Relaxed structures from a DFT study of Cd on Ru's site in Ru (P63/mmc)

They can include metastable forms and reference structures, such as a clean host or a free molecule. Learned potentials proposed many of the starting structures, and made any amorphous part.

A periodic cell (CdRu215), relaxed in r2SCAN:
216
Lattice="12.1703 -7.0265 0 0 -14.0531 0 0 0 -17.0541" pbc="T T T"
Ru 8.113 -17.176 -15.988
Ru 10.788 -17.127 -15.988
Ru 4.055 -14.833 -15.988
Ru 6.763 -14.833 -15.988
Ru 9.474 -14.84 -15.988
Cd 0 -12.492 -15.988
Ru 2.762 -12.49 -15.988
Ru 5.4 -12.495 -15.988
Ru 8.114 -12.492 -15.988
Ru 10.816 -12.49 -15.988
Ru 6.761 -10.152 -15.988
Ru 1.382 -10.101 -15.988
Ru 4.057 -10.149 -15.988
Ru 9.467 -10.14 -15.988
Ru 10.791 -7.857 -15.988
Ru 0 -7.809 -15.988
Ru 2.697 -7.813 -15.988
Ru 5.407 -7.806 -15.988
Ru 8.115 -7.806 -15.988
Ru 1.354 -5.464 -15.988
Ru 4.057 -5.465 -15.988
Ru 6.77 -5.469 -15.988
Ru 9.409 -5.464 -15.988
Ru 0 -3.123 -15.988
Ru 2.703 -3.113 -15.988
Ru 5.409 -3.125 -15.988
Ru 1.379 -0.831 -15.988
Ru 9.47 -17.959 -13.856
Ru 5.411 -15.616 -13.857
Ru 8.113 -15.615 -13.853
Ru 6.765 -13.272 -13.858
Ru 9.464 -13.269 -13.858
Ru 2.7 -10.933 -13.856
Ru 5.409 -10.93 -13.853
Ru 8.112 -10.933 -13.858
Ru 10.818 -10.93 -13.853
Ru 4.057 -8.588 -13.853
Ru 6.759 -8.589 -13.857
Ru 0 -6.244 -13.857
Ru 2.706 -6.243 -13.858
Ru 5.406 -6.246 -13.858
Ru 1.352 -3.904 -13.853
Ru 4.058 -3.907 -13.858
Ru 6.761 -3.903 -13.853
Ru 0 -1.556 -13.856
Ru 10.815 -15.609 -13.848
Ru 1.379 -13.288 -13.784
Ru 4.063 -13.273 -13.848
Ru 0 -10.899 -13.784
Ru 1.355 -8.583 -13.848
Ru 9.462 -8.593 -13.848
Ru 10.791 -6.261 -13.784
Ru 8.107 -6.246 -13.848
Ru 2.708 -1.567 -13.848
Ru 8.115 -17.177 -11.726
Ru 10.81 -17.167 -11.709
Ru 4.059 -14.835 -11.723
Ru 6.761 -14.834 -11.724
Ru 9.464 -14.83 -11.722
Ru 0 -12.492 -11.722
Ru 2.716 -12.489 -11.709
Ru 5.413 -12.492 -11.722
Ru 8.114 -12.492 -11.724
Ru 10.818 -12.492 -11.724
Ru 4.055 -10.15 -11.726
Ru 9.464 -10.152 -11.722
Ru 1.36 -10.141 -11.709
Ru 6.761 -10.149 -11.724
Ru 0 -7.805 -11.723
Ru 2.706 -7.804 -11.722
Ru 5.409 -7.807 -11.724
Ru 8.111 -7.809 -11.723
Ru 10.814 -7.819 -11.709
Ru 1.352 -5.465 -11.724
Ru 4.057 -5.465 -11.724
Ru 6.758 -5.466 -11.722
Ru 9.454 -5.463 -11.709
Ru 0 -3.121 -11.726
Ru 2.707 -3.126 -11.722
Ru 5.409 -3.122 -11.724
Ru 1.356 -0.792 -11.709
Ru 9.465 -17.956 -9.595
Ru 5.41 -15.615 -9.591
Ru 8.113 -15.615 -9.593
Ru 10.816 -15.611 -9.589
Ru 1.354 -13.273 -9.591
Ru 4.061 -13.272 -9.589
Ru 6.762 -13.274 -9.592
Ru 9.466 -13.271 -9.592
Ru 0 -10.928 -9.591
Ru 2.706 -10.93 -9.595
Ru 5.409 -10.93 -9.593
Ru 8.112 -10.93 -9.592
Ru 10.818 -10.93 -9.593
Ru 1.354 -8.585 -9.589
Ru 4.057 -8.588 -9.593
Ru 6.76 -8.589 -9.591
Ru 9.464 -8.591 -9.589
Ru 0 -6.244 -9.591
Ru 2.704 -6.244 -9.592
Ru 5.408 -6.247 -9.592
Ru 8.11 -6.246 -9.589
Ru 10.816 -6.247 -9.591
Ru 1.352 -3.904 -9.593
Ru 4.059 -3.904 -9.592
Ru 6.761 -3.904 -9.593
Ru 0 -1.563 -9.595
Ru 2.706 -1.565 -9.589
Ru 8.114 -17.176 -7.461
Ru 10.818 -17.176 -7.461
Ru 4.059 -14.835 -7.461
Ru 6.762 -14.835 -7.461
Ru 9.465 -14.833 -7.461
Ru 0 -12.492 -7.461
Ru 2.705 -12.492 -7.461
Ru 5.41 -12.491 -7.461
Ru 8.114 -12.492 -7.461
Ru 10.819 -12.491 -7.461
Ru 9.466 -10.15 -7.461
Ru 1.352 -10.149 -7.461
Ru 4.056 -10.15 -7.461
Ru 6.76 -10.149 -7.461
Ru 0 -7.805 -7.461
Ru 2.705 -7.807 -7.461
Ru 5.409 -7.808 -7.461
Ru 8.112 -7.808 -7.461
Ru 10.818 -7.807 -7.461
Ru 1.352 -5.464 -7.461
Ru 4.057 -5.465 -7.461
Ru 6.76 -5.465 -7.461
Ru 9.466 -5.465 -7.461
Ru 0 -3.122 -7.461
Ru 2.705 -3.124 -7.461
Ru 5.41 -3.123 -7.461
Ru 1.353 -0.781 -7.461
Ru 9.465 -17.956 -5.328
Ru 5.41 -15.615 -5.331
Ru 8.113 -15.615 -5.33
Ru 10.816 -15.611 -5.334
Ru 1.354 -13.273 -5.331
Ru 4.061 -13.272 -5.334
Ru 6.762 -13.274 -5.331
Ru 9.466 -13.271 -5.331
Ru 0 -10.928 -5.331
Ru 2.706 -10.93 -5.328
Ru 5.409 -10.93 -5.33
Ru 8.112 -10.93 -5.331
Ru 10.818 -10.93 -5.33
Ru 1.354 -8.585 -5.334
Ru 4.057 -8.588 -5.33
Ru 6.76 -8.589 -5.331
Ru 9.464 -8.591 -5.334
Ru 0 -6.244 -5.331
Ru 2.704 -6.244 -5.331
Ru 5.408 -6.247 -5.331
Ru 8.11 -6.246 -5.334
Ru 10.816 -6.247 -5.331
Ru 1.352 -3.904 -5.33
Ru 4.059 -3.904 -5.331
Ru 6.761 -3.904 -5.33
Ru 0 -1.563 -5.328
Ru 2.706 -1.565 -5.334
Ru 8.115 -17.177 -3.196
Ru 10.81 -17.167 -3.213
Ru 4.059 -14.835 -3.2
Ru 6.761 -14.834 -3.198
Ru 9.464 -14.83 -3.2
Ru 0 -12.492 -3.201
Ru 2.716 -12.489 -3.213
Ru 5.413 -12.492 -3.2
Ru 8.114 -12.492 -3.198
Ru 10.818 -12.492 -3.198
Ru 4.055 -10.15 -3.196
Ru 9.464 -10.152 -3.2
Ru 1.36 -10.141 -3.213
Ru 6.761 -10.149 -3.198
Ru 0 -7.805 -3.2
Ru 2.706 -7.804 -3.2
Ru 5.409 -7.807 -3.198
Ru 8.111 -7.809 -3.2
Ru 10.814 -7.819 -3.213
Ru 1.352 -5.465 -3.198
Ru 4.057 -5.465 -3.198
Ru 6.758 -5.466 -3.2
Ru 9.454 -5.463 -3.213
Ru 0 -3.121 -3.196
Ru 2.707 -3.126 -3.2
Ru 5.409 -3.122 -3.198
Ru 1.356 -0.792 -3.213
Ru 9.47 -17.959 -1.067
Ru 5.411 -15.616 -1.065
Ru 8.113 -15.615 -1.069
Ru 10.815 -15.609 -1.075
Ru 1.379 -13.288 -1.138
Ru 4.063 -13.273 -1.075
Ru 6.765 -13.272 -1.065
Ru 9.464 -13.269 -1.065
Ru 0 -10.899 -1.138
Ru 2.7 -10.933 -1.067
Ru 5.409 -10.93 -1.069
Ru 8.112 -10.933 -1.065
Ru 10.818 -10.93 -1.069
Ru 1.355 -8.583 -1.075
Ru 4.057 -8.588 -1.069
Ru 6.759 -8.589 -1.065
Ru 9.462 -8.593 -1.075
Ru 10.791 -6.261 -1.138
Ru 0 -6.244 -1.065
Ru 2.706 -6.243 -1.065
Ru 5.406 -6.246 -1.065
Ru 8.107 -6.246 -1.075
Ru 1.352 -3.904 -1.069
Ru 4.058 -3.907 -1.065
Ru 6.761 -3.903 -1.069
Ru 0 -1.556 -1.067
Ru 2.708 -1.567 -1.075
